Relaxed structures from a DFT study of AsH3 adsorbed on hydroxylated α-Al2O3(0001), with 15.3 bridging OH per nm²

They can include metastable forms and reference structures, such as a clean host or a free molecule. Learned potentials proposed many of the starting structures, and made any amorphous part.

A slab (Al49AsH24O84), relaxed in r2SCAN+rVV10 with the first 35 atoms held:
158
Lattice="12.5758 0 0 -6.2879 10.891 0 0 0 24" pbc="T T F"
Al 0.001 0 5
Al 8.085 1.556 5
Al 3.594 3.112 5
Al -0.897 4.668 5
Al 7.187 6.224 5
Al 2.696 7.78 5
Al -1.796 9.335 5
O 11.002 0.59 5.137
O 1.299 1.069 5.137
O 3.871 1.453 5.137
O 6.511 2.146 5.137
O 9.383 2.625 5.137
O -0.621 3.009 5.137
O 2.019 3.702 5.137
O 4.892 4.181 5.137
O 7.464 4.565 5.137
O -2.472 5.258 5.137
O 0.401 5.737 5.137
O 2.972 6.121 5.137
O 5.612 6.814 5.137
O -4.091 7.293 5.137
O -1.519 7.677 5.137
O 1.121 8.369 5.137
O 3.994 8.848 5.137
O 6.565 9.233 5.137
O -3.37 9.925 5.137
O -0.498 10.404 5.137
O 2.074 10.789 5.137
Al 5.391 1.038 6.002
Al 0.899 2.594 6.002
Al 8.984 4.149 6.002
Al 4.492 5.705 6.002
Al 0.001 7.261 6.002
Al -4.49 8.817 6.002
Al 3.594 10.373 6.002
Al 2.695 0.519 6.281
Al 10.78 2.075 6.281
Al 6.289 3.631 6.281
Al 1.797 5.187 6.281
Al -2.694 6.742 6.281
Al 5.39 8.299 6.281
Al 0.899 9.854 6.28
O 4.275 0.066 7.281
O 6.789 0.559 7.278
O 9.598 0.933 7.279
O -0.216 1.622 7.28
O 2.297 2.115 7.278
O 5.106 2.489 7.279
O 7.868 3.177 7.281
O 10.382 3.671 7.278
O 0.615 4.045 7.278
O 3.377 4.733 7.28
O 5.891 5.227 7.278
O 8.699 5.601 7.279
O -1.114 6.289 7.28
O 1.399 6.783 7.278
O 4.208 7.156 7.279
O 6.97 7.845 7.281
O -3.092 8.338 7.278
O -0.283 8.712 7.278
O 2.479 9.4 7.281
O 4.992 9.894 7.278
O -4.775 10.268 7.279
Al -1.795 9.334 8.148
Al 0.002 -0.001 8.151
Al 8.086 1.554 8.151
Al 3.594 3.111 8.151
Al -0.897 4.666 8.151
Al 7.188 6.222 8.151
Al 2.697 7.778 8.151
Al 5.387 1.039 8.611
Al 0.896 2.595 8.611
Al 8.98 4.15 8.612
Al 4.489 5.706 8.612
Al -0.001 7.261 8.611
Al -4.494 8.818 8.612
Al 3.591 10.373 8.612
O 8.36 0.121 9.464
O 11.186 0.478 9.468
O 1.111 0.963 9.463
O 3.868 1.677 9.463
O 6.693 2.033 9.47
O 9.196 2.52 9.466
O -0.623 3.233 9.463
O 2.203 3.592 9.465
O 4.705 4.076 9.467
O 7.462 4.788 9.464
O -2.289 5.146 9.468
O 0.213 5.632 9.466
O 2.97 6.344 9.464
O 5.796 6.701 9.469
O 8.298 7.188 9.466
O -1.521 7.9 9.462
O 1.305 8.257 9.468
O 3.807 8.744 9.466
O 6.564 9.456 9.465
O -3.188 9.812 9.469
O -0.683 10.299 9.464
Al 2.693 0.519 10.387
Al 10.781 2.073 10.387
Al 6.289 3.629 10.388
Al 1.798 5.185 10.387
Al -2.694 6.741 10.385
Al 5.391 8.297 10.388
Al 0.901 9.853 10.386
Al 12.555 0.02 10.723
Al 8.063 1.577 10.723
Al 3.57 3.131 10.723
Al -0.921 4.688 10.722
Al 7.164 6.244 10.723
Al 2.673 7.799 10.723
Al -1.815 9.352 10.716
O 6.94 0.443 11.613
H 4.827 0.615 11.617
O 9.604 1.099 11.568
O -0.422 1.542 11.626
O 2.436 2.003 11.596
H 0.332 2.156 11.644
O 5.112 2.653 11.569
O 7.661 3.097 11.629
O -2.045 3.555 11.61
O 0.62 4.213 11.568
O 3.17 4.652 11.63
O 6.04 5.11 11.611
O 8.706 5.769 11.568
O -1.321 6.211 11.628
O 1.548 6.667 11.609
H -0.566 6.823 11.648
O 4.214 7.323 11.568
O 6.764 7.765 11.63
O -2.938 8.225 11.614
O -0.276 8.88 11.568
O 2.273 9.321 11.628
O 5.142 9.779 11.611
H 3.027 9.935 11.649
O -4.768 10.44 11.576
O -2.208 10.883 11.611
H 8.415 3.712 11.651
H 3.922 5.267 11.651
H 7.515 8.381 11.656
H 7.343 0.15 12.434
H -1.649 3.27 12.436
H 6.435 4.825 12.438
H 1.941 6.383 12.438
H -2.529 7.923 12.428
H 5.537 9.496 12.438
H 9.774 1.355 12.474
H 2.759 1.747 12.465
H 5.274 2.912 12.476
H 0.787 4.47 12.474
H 8.872 6.028 12.474
H 4.382 7.581 12.474
H -0.108 9.136 12.474
H -4.615 10.723 12.479
H 5.217 0.566 14.201
H -2.199 9.58 14.281
As 3.806 0.149 14.553
H 4.141 0.01 16.034

A slab (Al49AsH24O84), relaxed in r2SCAN+rVV10 with the first 35 atoms held:
158
Lattice="12.5758 0 0 -6.2879 10.891 0 0 0 24" pbc="T T F"
Al 0.001 0 5
Al 8.085 1.556 5
Al 3.594 3.112 5
Al -0.897 4.668 5
Al 7.187 6.224 5
Al 2.696 7.78 5
Al -1.796 9.335 5
O 11.002 0.59 5.137
O 1.299 1.069 5.137
O 3.871 1.453 5.137
O 6.511 2.146 5.137
O 9.383 2.625 5.137
O -0.621 3.009 5.137
O 2.019 3.702 5.137
O 4.892 4.181 5.137
O 7.464 4.565 5.137
O -2.472 5.258 5.137
O 0.401 5.737 5.137
O 2.972 6.121 5.137
O 5.612 6.814 5.137
O -4.091 7.293 5.137
O -1.519 7.677 5.137
O 1.121 8.369 5.137
O 3.994 8.848 5.137
O 6.565 9.233 5.137
O -3.37 9.925 5.137
O -0.498 10.404 5.137
O 2.074 10.789 5.137
Al 5.391 1.038 6.002
Al 0.899 2.594 6.002
Al 8.984 4.149 6.002
Al 4.492 5.705 6.002
Al 0.001 7.261 6.002
Al -4.49 8.817 6.002
Al 3.594 10.373 6.002
Al 2.695 0.519 6.281
Al 10.78 2.075 6.281
Al 6.289 3.631 6.281
Al 1.797 5.187 6.281
Al -2.694 6.742 6.281
Al 5.391 8.299 6.281
Al 0.899 9.854 6.28
O 4.275 0.066 7.281
O 6.789 0.559 7.278
O 9.598 0.933 7.279
O -0.216 1.622 7.28
O 2.297 2.115 7.278
O 5.106 2.489 7.279
O 7.868 3.177 7.281
O 10.382 3.671 7.278
O 0.615 4.045 7.278
O 3.377 4.733 7.28
O 5.891 5.227 7.278
O 8.699 5.601 7.279
O -1.114 6.289 7.28
O 1.399 6.783 7.278
O 4.208 7.156 7.279
O 6.97 7.845 7.281
O -3.092 8.338 7.278
O -0.283 8.712 7.278
O 2.479 9.401 7.281
O 4.992 9.894 7.278
O -4.775 10.268 7.279
Al -1.795 9.334 8.148
Al 0.002 -0.001 8.151
Al 8.086 1.554 8.151
Al 3.594 3.111 8.151
Al -0.897 4.666 8.151
Al 7.188 6.222 8.151
Al 2.697 7.778 8.151
Al 5.387 1.039 8.611
Al 0.896 2.595 8.611
Al 8.98 4.15 8.612
Al 4.489 5.706 8.612
Al -0.001 7.261 8.611
Al -4.494 8.818 8.612
Al 3.591 10.373 8.612
O 8.36 0.121 9.464
O 11.186 0.478 9.468
O 1.111 0.964 9.464
O 3.868 1.677 9.463
O 6.694 2.033 9.47
O 9.196 2.52 9.466
O -0.623 3.233 9.463
O 2.203 3.592 9.466
O 4.705 4.076 9.467
O 7.462 4.788 9.464
O -2.289 5.146 9.468
O 0.213 5.632 9.466
O 2.97 6.344 9.464
O 5.796 6.701 9.469
O 8.298 7.188 9.466
O -1.521 7.9 9.462
O 1.305 8.257 9.468
O 3.807 8.744 9.467
O 6.564 9.456 9.465
O -3.188 9.812 9.468
O -0.683 10.299 9.464
Al 2.693 0.519 10.387
Al 10.781 2.073 10.387
Al 6.289 3.629 10.388
Al 1.798 5.185 10.387
Al -2.694 6.741 10.385
Al 5.391 8.297 10.388
Al 0.901 9.853 10.386
Al 12.555 0.02 10.723
Al 8.063 1.577 10.723
Al 3.57 3.131 10.723
Al -0.921 4.688 10.722
Al 7.164 6.244 10.723
Al 2.673 7.799 10.723
Al -1.815 9.352 10.715
O 6.94 0.443 11.613
H 4.828 0.615 11.616
O 9.605 1.099 11.567
O -0.422 1.543 11.626
O 2.436 2.003 11.597
H 0.332 2.156 11.644
O 5.112 2.652 11.569
O 7.662 3.097 11.629
O -2.045 3.555 11.61
O 0.62 4.213 11.568
O 3.17 4.652 11.63
O 6.04 5.11 11.611
O 8.706 5.769 11.568
O -1.321 6.211 11.628
O 1.548 6.667 11.61
H -0.566 6.823 11.648
O 4.214 7.323 11.568
O 6.763 7.765 11.63
O -2.939 8.225 11.613
O -0.277 8.88 11.568
O 2.273 9.321 11.628
O 5.142 9.779 11.611
H 3.027 9.935 11.649
O -4.768 10.44 11.576
O -2.208 10.883 11.61
H 8.415 3.712 11.651
H 3.922 5.267 11.651
H 7.515 8.381 11.656
H 7.343 0.15 12.434
H -1.649 3.27 12.436
H 6.435 4.825 12.438
H 1.941 6.383 12.438
H -2.53 7.924 12.428
H 5.537 9.496 12.438
H 9.774 1.355 12.473
H 2.761 1.747 12.464
H 5.274 2.911 12.476
H 0.787 4.47 12.474
H 8.873 6.027 12.474
H 4.382 7.581 12.474
H -0.109 9.137 12.475
H -4.616 10.724 12.479
H 5.226 0.559 14.198
H -2.192 9.574 14.271
As 3.815 0.141 14.551
H -2.132 10.885 16.03

A slab (Al49AsH24O84), relaxed in r2SCAN+rVV10 with the first 35 atoms held:
158
Lattice="12.5758 0 0 -6.2879 10.891 0 0 0 24" pbc="T T F"
Al 0.001 0 5
Al 8.085 1.556 5
Al 3.594 3.112 5
Al -0.897 4.668 5
Al 7.187 6.224 5
Al 2.696 7.78 5
Al -1.796 9.335 5
O 11.002 0.59 5.137
O 1.299 1.069 5.137
O 3.871 1.453 5.137
O 6.511 2.146 5.137
O 9.383 2.625 5.137
O -0.621 3.009 5.137
O 2.019 3.702 5.137
O 4.892 4.181 5.137
O 7.464 4.565 5.137
O -2.472 5.258 5.137
O 0.401 5.737 5.137
O 2.972 6.121 5.137
O 5.612 6.814 5.137
O -4.091 7.293 5.137
O -1.519 7.677 5.137
O 1.121 8.369 5.137
O 3.994 8.848 5.137
O 6.565 9.233 5.137
O -3.37 9.925 5.137
O -0.498 10.404 5.137
O 2.074 10.789 5.137
Al 5.391 1.038 6.002
Al 0.899 2.594 6.002
Al 8.984 4.149 6.002
Al 4.492 5.705 6.002
Al 0.001 7.261 6.002
Al -4.49 8.817 6.002
Al 3.594 10.373 6.002
Al 2.696 0.519 6.281
Al 10.78 2.075 6.281
Al 6.289 3.631 6.281
Al 1.797 5.187 6.281
Al -2.694 6.743 6.281
Al 5.39 8.299 6.281
Al 0.899 9.854 6.281
O 4.275 0.066 7.281
O 6.789 0.559 7.278
O 9.598 0.933 7.279
O -0.216 1.621 7.28
O 2.297 2.115 7.278
O 5.106 2.489 7.279
O 7.869 3.177 7.28
O 10.382 3.671 7.278
O 0.615 4.045 7.279
O 3.377 4.733 7.281
O 5.89 5.227 7.277
O 8.7 5.6 7.278
O -1.114 6.289 7.28
O 1.399 6.783 7.278
O 4.208 7.157 7.279
O 6.97 7.845 7.28
O -3.092 8.339 7.278
O -0.283 8.712 7.279
O 2.479 9.401 7.28
O 4.992 9.895 7.278
O -4.775 10.268 7.279
Al 7.188 6.222 8.148
Al 0.002 -0.001 8.151
Al 8.086 1.555 8.151
Al 3.595 3.11 8.151
Al -0.897 4.667 8.151
Al 2.696 7.778 8.15
Al -1.795 9.334 8.152
Al 5.387 1.038 8.612
Al 0.896 2.595 8.612
Al 8.981 4.15 8.611
Al 4.489 5.706 8.611
Al -0.003 7.262 8.612
Al -4.493 8.818 8.61
Al 3.591 10.375 8.611
O 8.36 0.121 9.463
O 11.186 0.478 9.468
O 1.113 0.965 9.466
O 3.869 1.677 9.464
O 6.694 2.034 9.468
O 9.197 2.52 9.466
O -0.623 3.233 9.463
O 2.203 3.59 9.468
O 4.705 4.077 9.467
O 7.46 4.787 9.46
O -2.288 5.146 9.467
O 0.215 5.632 9.466
O 2.971 6.345 9.465
O 5.795 6.701 9.468
O 8.299 7.186 9.462
O -1.522 7.9 9.464
O 1.305 8.258 9.467
O 3.807 8.745 9.465
O 6.564 9.456 9.463
O -3.187 9.813 9.468
O -0.685 10.299 9.466
Al 2.697 0.518 10.387
Al 10.781 2.074 10.388
Al 6.289 3.629 10.386
Al 1.798 5.186 10.388
Al -2.694 6.74 10.39
Al 5.389 8.298 10.384
Al 0.899 9.853 10.387
Al 12.554 0.022 10.722
Al 8.062 1.577 10.722
Al 3.571 3.133 10.723
Al -0.92 4.689 10.723
Al 7.168 6.239 10.715
Al 2.673 7.8 10.721
Al -1.818 9.354 10.724
O 6.938 0.444 11.609
O 9.604 1.099 11.568
O -0.423 1.542 11.629
O 2.447 1.999 11.61
O 5.113 2.658 11.569
O 7.662 3.099 11.627
O -2.046 3.556 11.607
H 8.415 3.714 11.649
O 0.621 4.211 11.568
O 3.17 4.654 11.629
O 6.045 5.114 11.615
O 8.706 5.768 11.566
O -1.32 6.21 11.627
O 1.549 6.668 11.61
H -0.569 6.826 11.649
O 4.215 7.328 11.574
O 6.774 7.771 11.615
O -2.948 8.224 11.607
H 7.527 8.387 11.615
O -0.276 8.878 11.567
O 2.273 9.321 11.628
O 5.142 9.779 11.609
H 3.024 9.938 11.648
O -4.769 10.435 11.57
O -2.219 10.876 11.628
H 4.822 0.599 11.651
H 0.328 2.158 11.651
H 3.923 5.268 11.656
H 7.33 0.159 12.438
H 2.845 1.714 12.437
H -1.659 3.277 12.44
H 6.456 4.819 12.431
H 1.944 6.383 12.437
H -2.578 7.935 12.445
H 5.531 9.504 12.443
H 9.771 1.357 12.474
H 5.279 2.92 12.473
H 0.787 4.47 12.474
H 8.847 6.026 12.478
H 4.358 7.622 12.473
H -0.108 9.129 12.474
H -4.603 10.702 12.473
H 5.842 6.987 14.325
H 7.041 8.825 14.319
As 7.29 7.353 14.564
H 7.069 7.505 16.065
